Relaxed structures from a DFT study of Mn at the Σ7 (111) twist grain boundary in fcc Cu

They can include metastable forms and reference structures, such as a clean host or a free molecule. Learned potentials proposed many of the starting structures, and made any amorphous part.

A periodic cell (Cu272Mn, net moment 4.1 μB), relaxed in r2SCAN with the first 42 atoms held:
273
Lattice="10.0342 5.7932 0 -10.0342 5.7932 0 0.9193 1.8469 27.0566" pbc="T T T"
Cu -2.649 2.04 0.041
Cu -4.966 2.892 0.038
Cu 1.723 2.892 0.038
Cu -0.711 3.716 0.015
Cu 5.978 3.716 0.015
Cu -7.898 6.226 0.034
Cu -1.209 6.226 0.034
Cu 5.481 6.226 0.034
Cu -5.994 7.833 0.041
Cu 0.696 7.833 0.041
Cu -1.621 8.685 0.038
Cu 2.634 9.509 0.015
Cu -0.296 1.278 0.087
Cu -3.052 4.601 0.088
Cu 3.637 4.601 0.088
Cu -5.489 5.315 0.107
Cu 1.201 5.315 0.107
Cu 7.89 5.315 0.107
Cu -3.64 7.071 0.087
Cu 3.049 7.071 0.087
Cu 0.293 10.394 0.088
Cu 1.228 2.668 24.914
Cu -2.705 5.989 24.91
Cu 3.984 5.988 24.91
Cu -4.551 7.746 24.891
Cu 2.138 7.746 24.891
Cu 8.828 7.746 24.891
Cu -2.117 8.461 24.914
Cu 4.572 8.461 24.914
Cu 0.64 11.782 24.91
Cu 3.565 3.552 24.982
Cu -0.69 4.374 24.962
Cu -5.063 5.232 24.956
Cu 1.626 5.232 24.956
Cu -6.964 6.836 24.963
Cu -0.274 6.836 24.963
Cu 6.415 6.836 24.963
Cu 0.22 9.345 24.982
Cu 6.91 9.345 24.982
Cu -4.034 10.167 24.962
Cu 2.655 10.167 24.962
Cu -1.718 11.024 24.956
Cu 2.633 1.785 2.119
Cu 0.251 2.63 2.111
Cu -2.138 3.434 2.108
Cu 4.552 3.434 2.108
Cu -4.521 4.264 2.133
Cu 2.169 4.263 2.133
Cu -6.939 5.096 2.114
Cu -0.25 5.096 2.113
Cu 6.44 5.096 2.115
Cu -9.315 5.941 2.13
Cu -2.625 5.942 2.129
Cu 4.064 5.941 2.13
Cu -5.021 6.749 2.132
Cu 1.669 6.749 2.131
Cu 8.358 6.749 2.133
Cu -0.711 7.579 2.119
Cu 5.978 7.578 2.12
Cu -3.094 8.425 2.111
Cu 3.596 8.424 2.11
Cu 1.207 9.227 2.108
Cu -1.176 10.058 2.134
Cu 1.199 1.513 4.182
Cu -1.187 2.337 4.18
Cu -3.573 3.16 4.183
Cu 3.116 3.16 4.183
Cu -5.967 3.994 4.181
Cu 0.721 3.995 4.18
Cu -1.67 4.818 4.178
Cu 5.02 4.817 4.179
Cu -4.055 5.647 4.188
Cu 2.634 5.645 4.187
Cu 9.323 5.646 4.19
Cu -6.448 6.471 4.183
Cu 0.243 6.472 4.182
Cu 6.931 6.471 4.185
Cu -2.144 7.308 4.182
Cu 4.546 7.306 4.182
Cu -4.531 8.13 4.179
Cu 2.159 8.13 4.179
Cu -0.229 8.954 4.184
Cu -2.623 9.788 4.183
Cu 1.675 10.61 4.179
Cu -0.235 1.231 6.246
Cu 1.674 2.886 6.241
Cu -0.716 3.714 6.243
Cu -3.102 4.538 6.244
Cu 3.587 4.537 6.245
Cu -5.49 5.367 6.244
Cu 1.199 5.367 6.246
Cu -7.881 6.194 6.241
Cu -1.189 6.196 6.238
Cu 5.499 6.194 6.244
Cu -3.579 7.025 6.243
Cu 3.111 7.021 6.24
Cu -5.968 7.849 6.244
Cu 0.723 7.849 6.246
Cu 7.411 7.849 6.248
Cu -1.668 8.679 6.246
Cu 5.022 8.677 6.245
Cu -4.058 9.507 6.245
Cu 2.631 9.506 6.242
Cu 0.243 10.331 6.247
Cu 7.889 5.367 6.25
Cu 0.232 2.611 8.304
Cu -2.154 3.434 8.314
Cu 4.539 3.429 8.312
Cu -4.537 4.256 8.306
Cu 2.151 4.255 8.307
Cu -6.923 5.09 8.301
Cu -0.233 5.092 8.304
Cu 6.457 5.09 8.309
Cu -2.62 5.918 8.292
Cu 4.065 5.912 8.301
Cu -5.012 6.745 8.306
Cu 1.68 6.743 8.309
Cu 8.367 6.745 8.314
Cu -7.409 7.573 8.299
Cu -0.71 7.571 8.306
Cu 5.975 7.569 8.312
Cu -3.108 8.402 8.309
Cu 3.581 8.394 8.298
Cu 1.197 9.226 8.312
Cu -1.191 10.049 8.311
Cu 0.719 11.709 8.304
Cu -4.045 5.626 10.348
Cu 1.174 1.514 10.35
Cu -1.206 2.339 10.384
Cu -3.595 3.144 10.393
Cu 3.099 3.141 10.382
Cu 0.718 3.986 10.371
Cu -1.656 4.816 10.357
Cu 5.029 4.806 10.358
Cu 2.634 5.618 10.361
Cu -6.445 6.475 10.36
Cu 0.261 6.466 10.374
Cu 6.946 6.467 10.377
Cu -2.15 7.301 10.351
Cu 4.528 7.289 10.357
Cu -4.547 8.123 10.388
Cu 2.146 8.121 10.381
Cu -0.238 8.934 10.381
Cu -2.625 9.776 10.375
Cu 4.059 9.763 10.358
Cu 1.688 10.605 10.364
Cu -0.711 11.416 10.364
Cu -3.012 4.489 12.417
Cu 3.649 4.503 12.407
Cu -1.18 6.243 12.384
Cu 5.503 6.222 12.382
Cu -7.922 6.265 12.375
Cu -3.586 6.984 12.395
Cu 3.058 6.954 12.408
Cu 9.731 6.97 12.406
Cu 0.3 10.289 12.409
Cu 1.633 2.884 12.457
Cu -0.677 3.719 12.453
Mn -5.48 5.342 12.491
Cu 1.218 5.336 12.461
Cu 7.904 5.337 12.462
Cu 0.711 7.841 12.481
Cu 7.397 7.845 12.483
Cu -5.974 7.867 12.494
Cu 4.963 8.632 12.465
Cu -1.7 8.682 12.455
Cu -4.029 9.516 12.456
Cu 2.635 9.493 12.458
Cu 0.281 1.633 14.64
Cu 2.635 2.4 14.606
Cu -1.739 3.247 14.588
Cu 0.692 4.072 14.572
Cu -3.666 4.951 14.646
Cu 3.03 4.954 14.637
Cu -5.495 6.607 14.65
Cu 1.182 6.576 14.591
Cu 7.881 6.578 14.591
Cu -3.076 7.429 14.648
Cu -0.714 8.183 14.601
Cu 5.979 8.184 14.606
Cu 1.599 9.039 14.599
Cu -5.083 9.055 14.597
Cu 4.032 9.84 14.615
Cu -2.647 9.866 14.572
Cu -0.304 10.75 14.639
Cu 2.146 11.462 14.648
Cu -1.234 5.67 14.661
Cu 5.465 5.678 14.665
Cu 3.61 7.421 14.651
Cu -0.265 2.991 16.667
Cu 2.121 3.799 16.669
Cu -2.182 4.624 16.696
Cu 4.504 4.633 16.695
Cu -6.457 5.458 16.691
Cu 0.23 5.458 16.673
Cu 6.923 5.461 16.673
Cu -4.074 6.302 16.704
Cu 2.606 6.301 16.689
Cu 9.302 6.302 16.685
Cu -8.371 7.11 16.689
Cu -1.685 7.111 16.692
Cu 5.003 7.115 16.695
Cu 0.694 7.94 16.681
Cu 7.389 7.941 16.679
Cu -5.995 7.955 16.701
Cu -3.612 8.788 16.671
Cu 3.071 8.778 16.689
Cu -1.22 9.591 16.665
Cu 5.47 9.589 16.683
Cu 1.164 10.422 16.69
Cu 1.173 2.707 18.74
Cu -0.733 4.361 18.745
Cu 5.953 4.365 18.745
Cu 1.655 5.19 18.744
Cu -0.257 6.841 18.748
Cu 6.433 6.843 18.748
Cu 8.821 7.676 18.742
Cu -2.171 8.502 18.741
Cu 4.517 8.502 18.749
Cu 0.215 9.324 18.747
Cu -1.688 10.983 18.741
Cu 0.698 11.81 18.75
Cu -3.127 3.53 18.752
Cu 3.558 3.537 18.756
Cu -5.032 5.19 18.753
Cu -2.644 6.015 18.755
Cu 4.041 6.019 18.753
Cu -6.946 6.844 18.754
Cu -4.558 7.679 18.75
Cu 2.127 7.673 18.751
Cu 2.608 10.157 18.751
Cu -1.693 3.258 20.812
Cu 0.701 4.092 20.809
Cu -3.602 4.915 20.819
Cu 3.086 4.918 20.819
Cu -1.215 5.738 20.814
Cu 5.474 5.74 20.814
Cu -5.519 6.575 20.813
Cu 1.169 6.573 20.812
Cu 7.861 6.574 20.808
Cu -3.126 7.4 20.806
Cu 3.562 7.4 20.808
Cu 10.252 7.399 20.804
Cu -7.432 8.228 20.816
Cu -0.742 8.227 20.813
Cu 5.948 8.227 20.816
Cu -5.039 9.054 20.814
Cu 1.649 9.053 20.814
Cu -2.645 9.886 20.807
Cu 4.044 9.887 20.813
Cu -0.258 10.708 20.814
Cu 2.128 11.533 20.815
Cu -0.245 2.996 22.862
Cu 2.136 3.827 22.889
Cu -2.163 4.629 22.887
Cu 4.526 4.63 22.887
Cu 0.218 5.474 22.878
Cu 6.908 5.475 22.877
Cu -4.09 6.305 22.865
Cu 2.598 6.306 22.865
Cu -8.385 7.114 22.869
Cu -1.695 7.113 22.868
Cu 4.994 7.114 22.869
Cu -6.009 7.958 22.883
Cu 0.68 7.958 22.882
Cu 7.371 7.957 22.881
Cu -3.59 8.79 22.862
Cu 3.098 8.79 22.863
Cu -1.209 9.62 22.888
Cu 5.481 9.62 22.89
Cu 1.18 10.423 22.886
Cu 3.562 11.269 22.879
Cu -0.746 12.098 22.863

A periodic cell (Cu272Mn, net moment 4.2 μB), relaxed in r2SCAN with the first 42 atoms held:
273
Lattice="10.0342 5.7932 0 -10.0342 5.7932 0 0.9193 1.8469 27.0566" pbc="T T T"
Cu -2.649 2.04 0.041
Cu -4.966 2.892 0.038
Cu 1.723 2.892 0.038
Cu -0.711 3.716 0.015
Cu 5.978 3.716 0.015
Cu -7.898 6.226 0.034
Cu -1.209 6.226 0.034
Cu 5.481 6.226 0.034
Cu -5.994 7.833 0.041
Cu 0.696 7.833 0.041
Cu -1.621 8.685 0.038
Cu 2.634 9.509 0.015
Cu -0.296 1.278 0.087
Cu -3.052 4.601 0.088
Cu 3.637 4.601 0.088
Cu -5.489 5.315 0.107
Cu 1.201 5.315 0.107
Cu 7.89 5.315 0.107
Cu -3.64 7.071 0.087
Cu 3.049 7.071 0.087
Cu 0.293 10.394 0.088
Cu 1.228 2.668 24.914
Cu -2.705 5.989 24.91
Cu 3.984 5.988 24.91
Cu -4.551 7.746 24.891
Cu 2.138 7.746 24.891
Cu 8.828 7.746 24.891
Cu -2.117 8.461 24.914
Cu 4.572 8.461 24.914
Cu 0.64 11.782 24.91
Cu 3.565 3.552 24.982
Cu -0.69 4.374 24.962
Cu -5.063 5.232 24.956
Cu 1.626 5.232 24.956
Cu -6.964 6.836 24.963
Cu -0.274 6.836 24.963
Cu 6.415 6.836 24.963
Cu 0.22 9.345 24.982
Cu 6.91 9.345 24.982
Cu -4.034 10.167 24.962
Cu 2.655 10.167 24.962
Cu -1.718 11.024 24.956
Cu 2.634 1.785 2.119
Cu 0.252 2.63 2.111
Cu -2.136 3.433 2.108
Cu 4.553 3.433 2.107
Cu -4.519 4.263 2.134
Cu 2.17 4.263 2.133
Cu -6.938 5.095 2.114
Cu -0.248 5.096 2.115
Cu 6.442 5.096 2.115
Cu -9.313 5.941 2.13
Cu -2.624 5.941 2.13
Cu 4.066 5.941 2.13
Cu -5.02 6.748 2.132
Cu 1.67 6.748 2.132
Cu 8.36 6.749 2.133
Cu -0.71 7.578 2.119
Cu 5.98 7.578 2.119
Cu -3.092 8.424 2.111
Cu 3.597 8.423 2.11
Cu 1.208 9.227 2.108
Cu -1.175 10.057 2.134
Cu 1.202 1.513 4.182
Cu -1.184 2.336 4.181
Cu -3.57 3.159 4.184
Cu 3.118 3.159 4.182
Cu -5.965 3.992 4.18
Cu 0.724 3.993 4.182
Cu -1.667 4.817 4.179
Cu 5.022 4.816 4.178
Cu -4.052 5.646 4.188
Cu 2.636 5.645 4.187
Cu 9.326 5.646 4.19
Cu -6.446 6.47 4.182
Cu 0.244 6.471 4.183
Cu 6.934 6.471 4.185
Cu -2.141 7.306 4.182
Cu 4.548 7.305 4.182
Cu -4.528 8.129 4.178
Cu 2.161 8.129 4.179
Cu -0.226 8.953 4.184
Cu -2.62 9.787 4.183
Cu 1.677 10.61 4.179
Cu -0.231 1.23 6.247
Cu 1.68 2.883 6.244
Cu -0.71 3.712 6.245
Cu -3.097 4.537 6.245
Cu 3.591 4.536 6.243
Cu -5.486 5.365 6.244
Cu 1.202 5.367 6.245
Cu 7.893 5.367 6.249
Cu -7.877 6.193 6.241
Cu -1.186 6.195 6.243
Cu 5.502 6.193 6.243
Cu -3.574 7.023 6.242
Cu 3.114 7.02 6.242
Cu -5.964 7.847 6.242
Cu 0.727 7.848 6.247
Cu 7.416 7.847 6.249
Cu -1.663 8.678 6.246
Cu 5.025 8.675 6.244
Cu -4.054 9.505 6.242
Cu 2.635 9.504 6.242
Cu 0.247 10.331 6.247
Cu 0.243 2.607 8.309
Cu -2.144 3.43 8.313
Cu 4.544 3.431 8.304
Cu -4.531 4.253 8.303
Cu 2.154 4.257 8.302
Cu -6.919 5.088 8.302
Cu -0.229 5.09 8.307
Cu 6.462 5.089 8.307
Cu -2.618 5.916 8.299
Cu 4.068 5.912 8.301
Cu -5.005 6.743 8.302
Cu 1.682 6.743 8.311
Cu 8.374 6.743 8.314
Cu -7.399 7.567 8.304
Cu -0.706 7.569 8.31
Cu 5.981 7.566 8.309
Cu -3.1 8.401 8.305
Cu 3.586 8.394 8.3
Cu 1.2 9.225 8.313
Cu -1.185 10.048 8.311
Cu 0.725 11.708 8.304
Cu -4.045 5.62 10.348
Cu 1.196 1.501 10.362
Cu -1.191 2.332 10.386
Cu -3.582 3.136 10.382
Cu 3.102 3.147 10.363
Cu 0.722 3.984 10.371
Cu -1.655 4.812 10.361
Cu 5.033 4.808 10.358
Cu 2.635 5.621 10.361
Cu -6.425 6.464 10.362
Cu 0.261 6.465 10.379
Cu 6.954 6.463 10.378
Cu -2.152 7.299 10.358
Cu 4.535 7.29 10.357
Cu -4.534 8.127 10.369
Cu 2.15 8.123 10.382
Cu -0.235 8.934 10.387
Cu -2.618 9.776 10.374
Cu 4.067 9.761 10.351
Cu 1.693 10.607 10.365
Cu -0.702 11.412 10.366
Cu 1.629 2.88 12.447
Cu -3.036 4.49 12.408
Cu 3.648 4.5 12.405
Cu -5.458 5.304 12.404
Cu -7.844 6.246 12.403
Cu -1.19 6.246 12.39
Cu 5.51 6.237 12.386
Cu -3.632 6.961 12.402
Cu 3.068 6.959 12.406
Cu 9.768 6.955 12.405
Cu -5.972 7.873 12.433
Cu 4.981 8.656 12.449
Cu -4.028 9.518 12.447
Cu 2.662 9.509 12.447
Cu 0.319 10.287 12.417
Cu -0.686 3.725 12.452
Cu 1.219 5.337 12.462
Cu 7.918 5.335 12.462
Cu 0.722 7.845 12.48
Cu 7.418 7.844 12.479
Cu -1.711 8.67 12.46
Cu 0.26 1.636 14.647
Cu 2.605 2.42 14.597
Cu -1.73 3.24 14.59
Cu 0.681 4.08 14.57
Cu -3.625 4.932 14.646
Cu 3.023 4.96 14.635
Mn -5.516 6.574 14.559
Cu 1.183 6.579 14.593
Cu 7.869 6.578 14.591
Cu -3.048 7.436 14.642
Cu 3.611 7.42 14.649
Cu -0.702 8.192 14.601
Cu 5.978 8.189 14.597
Cu 1.606 9.037 14.589
Cu -5.099 9.081 14.58
Cu 4.032 9.845 14.558
Cu -2.666 9.869 14.569
Cu -0.338 10.738 14.637
Cu -1.224 5.676 14.668
Cu 5.459 5.696 14.669
Cu 2.069 11.45 14.675
Cu -0.268 2.994 16.672
Cu 2.117 3.806 16.671
Cu -2.181 4.624 16.7
Cu 4.498 4.635 16.695
Cu -6.475 5.45 16.692
Cu 0.231 5.46 16.678
Cu 6.916 5.46 16.674
Cu -4.074 6.299 16.701
Cu 2.605 6.306 16.69
Cu 9.295 6.302 16.686
Cu -8.376 7.115 16.69
Cu -1.685 7.111 16.698
Cu 5 7.12 16.696
Cu 0.691 7.94 16.682
Cu 7.382 7.944 16.677
Cu -6.002 7.956 16.694
Cu -3.624 8.783 16.661
Cu 3.069 8.786 16.671
Cu -1.234 9.587 16.667
Cu 5.459 9.596 16.663
Cu 1.144 10.412 16.702
Cu 1.171 2.709 18.741
Cu -3.135 3.531 18.747
Cu -0.737 4.363 18.748
Cu 5.948 4.364 18.742
Cu -5.038 5.19 18.748
Cu 1.654 5.192 18.746
Cu 6.429 6.844 18.747
Cu -4.564 7.678 18.747
Cu 2.125 7.678 18.746
Cu 8.816 7.677 18.742
Cu -2.181 8.501 18.74
Cu 4.512 8.505 18.742
Cu -1.693 10.983 18.741
Cu 3.555 3.539 18.757
Cu -2.647 6.015 18.761
Cu 4.039 6.021 18.753
Cu -6.951 6.844 18.754
Cu -0.261 6.842 18.752
Cu 0.205 9.322 18.752
Cu 2.599 10.152 18.756
Cu 0.693 11.811 18.75
Cu -1.698 3.259 20.812
Cu 0.698 4.093 20.809
Cu -3.606 4.915 20.817
Cu 3.084 4.919 20.82
Cu -1.217 5.738 20.818
Cu 5.471 5.74 20.812
Cu -5.522 6.575 20.812
Cu 1.168 6.575 20.811
Cu 7.857 6.575 20.807
Cu -3.131 7.4 20.807
Cu 3.559 7.401 20.806
Cu 10.248 7.401 20.804
Cu -7.435 8.229 20.816
Cu -0.748 8.227 20.815
Cu 5.944 8.227 20.813
Cu -5.042 9.054 20.813
Cu 1.644 9.051 20.817
Cu -2.648 9.886 20.807
Cu 4.041 9.886 20.811
Cu -0.262 10.709 20.815
Cu 2.125 11.534 20.815
Cu -0.247 2.997 22.862
Cu 2.135 3.827 22.889
Cu -2.165 4.629 22.887
Cu 4.525 4.63 22.886
Cu 0.217 5.475 22.879
Cu 6.906 5.476 22.876
Cu -4.093 6.305 22.865
Cu 2.597 6.306 22.866
Cu -8.387 7.114 22.869
Cu -1.698 7.113 22.869
Cu 4.992 7.114 22.868
Cu -6.01 7.958 22.883
Cu 0.678 7.957 22.884
Cu 7.369 7.957 22.881
Cu -3.592 8.79 22.862
Cu 3.097 8.79 22.863
Cu -1.211 9.62 22.888
Cu 5.479 9.62 22.889
Cu 1.179 10.424 22.887
Cu 3.56 11.269 22.878
Cu -0.748 12.098 22.863

A periodic cell (Cu272Mn, net moment 4.1 μB), relaxed in r2SCAN with the first 42 atoms held:
273
Lattice="10.0342 5.7932 0 -10.0342 5.7932 0 0.9193 1.8469 27.0566" pbc="T T T"
Cu -2.649 2.04 0.041
Cu -4.966 2.892 0.038
Cu 1.723 2.892 0.038
Cu -0.711 3.716 0.015
Cu 5.978 3.716 0.015
Cu -7.898 6.226 0.034
Cu -1.209 6.226 0.034
Cu 5.481 6.226 0.034
Cu -5.994 7.833 0.041
Cu 0.696 7.833 0.041
Cu -1.621 8.685 0.038
Cu 2.634 9.509 0.015
Cu -0.296 1.278 0.087
Cu -3.052 4.601 0.088
Cu 3.637 4.601 0.088
Cu -5.489 5.315 0.107
Cu 1.201 5.315 0.107
Cu 7.89 5.315 0.107
Cu -3.64 7.071 0.087
Cu 3.049 7.071 0.087
Cu 0.293 10.394 0.088
Cu 1.228 2.668 24.914
Cu -2.705 5.989 24.91
Cu 3.984 5.988 24.91
Cu -4.551 7.746 24.891
Cu 2.138 7.746 24.891
Cu 8.828 7.746 24.891
Cu -2.117 8.461 24.914
Cu 4.572 8.461 24.914
Cu 0.64 11.782 24.91
Cu 3.565 3.552 24.982
Cu -0.69 4.374 24.962
Cu -5.063 5.232 24.956
Cu 1.626 5.232 24.956
Cu -6.964 6.836 24.963
Cu -0.274 6.836 24.963
Cu 6.415 6.836 24.963
Cu 0.22 9.345 24.982
Cu 6.91 9.345 24.982
Cu -4.034 10.167 24.962
Cu 2.655 10.167 24.962
Cu -1.718 11.024 24.956
Cu 2.636 1.786 2.12
Cu 0.254 2.631 2.111
Cu -2.135 3.433 2.106
Cu 4.554 3.434 2.109
Cu -4.517 4.265 2.132
Cu 2.172 4.264 2.135
Cu -6.936 5.098 2.115
Cu -0.246 5.096 2.115
Cu 6.442 5.097 2.115
Cu -9.312 5.942 2.13
Cu -2.622 5.942 2.13
Cu 4.066 5.942 2.13
Cu 1.671 6.749 2.133
Cu 8.36 6.749 2.133
Cu -5.018 6.75 2.133
Cu -0.708 7.579 2.118
Cu 5.98 7.58 2.118
Cu -3.091 8.424 2.111
Cu 3.599 8.425 2.111
Cu 1.21 9.228 2.107
Cu -1.174 10.058 2.133
Cu 1.206 1.515 4.184
Cu -1.181 2.337 4.18
Cu -3.568 3.162 4.183
Cu 3.121 3.162 4.186
Cu -5.959 3.997 4.178
Cu 0.728 3.994 4.184
Cu -1.665 4.815 4.175
Cu 5.023 4.819 4.181
Cu -4.05 5.649 4.189
Cu 2.639 5.648 4.191
Cu 9.328 5.648 4.188
Cu -6.442 6.474 4.186
Cu 0.247 6.472 4.183
Cu 6.933 6.475 4.18
Cu -2.139 7.308 4.181
Cu 4.549 7.309 4.183
Cu -4.526 8.132 4.182
Cu 2.164 8.132 4.178
Cu -0.223 8.955 4.18
Cu -2.618 9.789 4.181
Cu 1.68 10.613 4.178
Cu -0.226 1.23 6.247
Cu 1.684 2.885 6.249
Cu -0.706 3.711 6.244
Cu -3.094 4.539 6.244
Cu 3.593 4.54 6.249
Cu -5.48 5.372 6.249
Cu 7.89 5.375 6.239
Cu -7.872 6.196 6.246
Cu -1.186 6.188 6.233
Cu 5.502 6.198 6.243
Cu -3.57 7.028 6.247
Cu 3.115 7.027 6.247
Cu 0.73 7.85 6.242
Cu 7.418 7.85 6.245
Cu -1.661 8.68 6.241
Cu 5.029 8.681 6.244
Cu -4.051 9.51 6.247
Cu 2.646 9.511 6.235
Cu 0.251 10.334 6.241
Cu 1.206 5.369 6.251
Cu -5.959 7.852 6.251
Cu 0.247 2.607 8.311
Cu -2.141 3.433 8.31
Cu 4.549 3.436 8.316
Cu -4.526 4.258 8.308
Cu 2.161 4.257 8.313
Cu -6.907 5.095 8.308
Cu -0.225 5.085 8.306
Cu 6.46 5.098 8.308
Cu -2.619 5.913 8.3
Cu 4.07 5.919 8.304
Cu -4.998 6.749 8.315
Cu 1.685 6.749 8.317
Cu 8.374 6.752 8.31
Cu -7.392 7.569 8.313
Cu -0.709 7.556 8.291
Cu 5.985 7.573 8.308
Cu -3.095 8.407 8.313
Cu 3.597 8.405 8.306
Cu 1.218 9.23 8.294
Cu -1.193 10.063 8.292
Cu 0.729 11.707 8.308
Cu 1.202 1.508 10.364
Cu -1.189 2.351 10.386
Cu -3.575 3.143 10.383
Cu 3.113 3.142 10.388
Cu 0.732 3.974 10.378
Cu -1.654 4.816 10.361
Cu 5.027 4.821 10.364
Cu -4.055 5.615 10.366
Cu 2.644 5.618 10.368
Cu 0.274 6.438 10.381
Cu -6.411 6.476 10.381
Cu 6.961 6.474 10.378
Cu -2.176 7.285 10.361
Cu 4.556 7.295 10.36
Cu -4.536 8.135 10.391
Cu 2.184 8.115 10.388
Mn -0.235 8.937 10.404
Cu -2.642 9.795 10.38
Cu 4.077 9.776 10.374
Cu 1.717 10.622 10.369
Cu -0.702 11.448 10.366
Cu -3.027 4.498 12.413
Cu 3.663 4.495 12.418
Cu 5.525 6.247 12.391
Cu -7.854 6.262 12.396
Cu -1.171 6.257 12.385
Cu -3.622 6.957 12.412
Cu 3.089 6.955 12.408
Cu 9.768 6.979 12.408
Cu 1.64 2.888 12.461
Cu -0.679 3.737 12.457
Cu -5.462 5.335 12.465
Cu 1.236 5.338 12.474
Cu 7.932 5.333 12.465
Cu 0.747 7.842 12.515
Cu -5.959 7.853 12.485
Cu 7.421 7.851 12.481
Cu -1.729 8.667 12.493
Cu 4.986 8.673 12.456
Cu -4.03 9.526 12.463
Cu 2.667 9.518 12.458
Cu 0.34 10.319 12.455
Cu 2.623 2.384 14.603
Cu -1.749 3.249 14.588
Cu 0.683 4.067 14.576
Cu -3.669 4.953 14.636
Cu 3.019 4.95 14.639
Cu -5.515 6.576 14.593
Cu 1.177 6.569 14.614
Cu 7.863 6.578 14.593
Cu -0.717 8.181 14.617
Cu 5.969 8.181 14.6
Cu -5.094 9.041 14.593
Cu 1.598 9.043 14.601
Cu -2.666 9.869 14.584
Cu 4.03 9.865 14.573
Cu 0.258 1.631 14.655
Cu -1.24 5.67 14.661
Cu 5.445 5.672 14.666
Cu -3.085 7.432 14.654
Cu 3.601 7.432 14.653
Cu -0.334 10.741 14.664
Cu 2.098 11.461 14.666
Cu -0.278 2.993 16.673
Cu 2.112 3.795 16.668
Cu -2.195 4.625 16.692
Cu 4.495 4.625 16.694
Cu -6.468 5.458 16.674
Cu 0.22 5.456 16.679
Cu 6.911 5.46 16.677
Cu -4.091 6.299 16.689
Cu 2.603 6.299 16.694
Cu 9.287 6.303 16.696
Cu -8.384 7.111 16.697
Cu -1.695 7.108 16.696
Cu 4.995 7.112 16.694
Cu -6.002 7.939 16.68
Cu 0.689 7.94 16.689
Cu 7.377 7.941 16.679
Cu -3.623 8.785 16.676
Cu 3.069 8.787 16.675
Cu -1.235 9.586 16.681
Cu 5.458 9.589 16.666
Cu 1.149 10.418 16.701
Cu 1.164 2.708 18.744
Cu -3.138 3.53 18.748
Cu 3.552 3.529 18.749
Cu -0.745 4.363 18.746
Cu 5.946 4.363 18.746
Cu -5.041 5.188 18.743
Cu 1.649 5.188 18.744
Cu -6.954 6.841 18.749
Cu 6.426 6.842 18.749
Cu -4.567 7.675 18.745
Cu 2.124 7.676 18.748
Cu 8.811 7.677 18.747
Cu -2.181 8.499 18.747
Cu 4.511 8.501 18.743
Cu 2.602 10.156 18.747
Cu -1.697 10.982 18.748
Cu -2.656 6.015 18.752
Cu 4.036 6.015 18.754
Cu -0.264 6.841 18.751
Cu 0.207 9.323 18.755
Cu 0.689 11.809 18.755
Cu -1.701 3.259 20.813
Cu 0.694 4.093 20.809
Cu -3.608 4.914 20.815
Cu 3.081 4.915 20.815
Cu -1.222 5.739 20.814
Cu 5.469 5.739 20.814
Cu -5.524 6.573 20.809
Cu 1.166 6.573 20.81
Cu 7.855 6.574 20.81
Cu -3.134 7.398 20.807
Cu 3.557 7.399 20.806
Cu 10.246 7.399 20.807
Cu -7.437 8.227 20.815
Cu -0.748 8.226 20.817
Cu 5.942 8.227 20.815
Cu -5.045 9.052 20.812
Cu 1.645 9.052 20.814
Cu -2.651 9.885 20.81
Cu 4.039 9.885 20.809
Cu -0.264 10.708 20.818
Cu 2.123 11.532 20.814
Cu -0.249 2.997 22.862
Cu 2.133 3.826 22.889
Cu -2.166 4.63 22.887
Cu 4.523 4.629 22.886
Cu 0.215 5.475 22.877
Cu 6.905 5.475 22.878
Cu -4.094 6.304 22.864
Cu 2.596 6.304 22.864
Cu -8.388 7.113 22.869
Cu -1.699 7.113 22.869
Cu 4.991 7.113 22.868
Cu -6.011 7.957 22.882
Cu 0.678 7.957 22.882
Cu 7.367 7.957 22.882
Cu -3.593 8.789 22.862
Cu 3.097 8.79 22.863
Cu -1.212 9.619 22.89
Cu 5.478 9.62 22.889
Cu 1.178 10.423 22.887
Cu 3.56 11.268 22.877
Cu -0.749 12.098 22.865
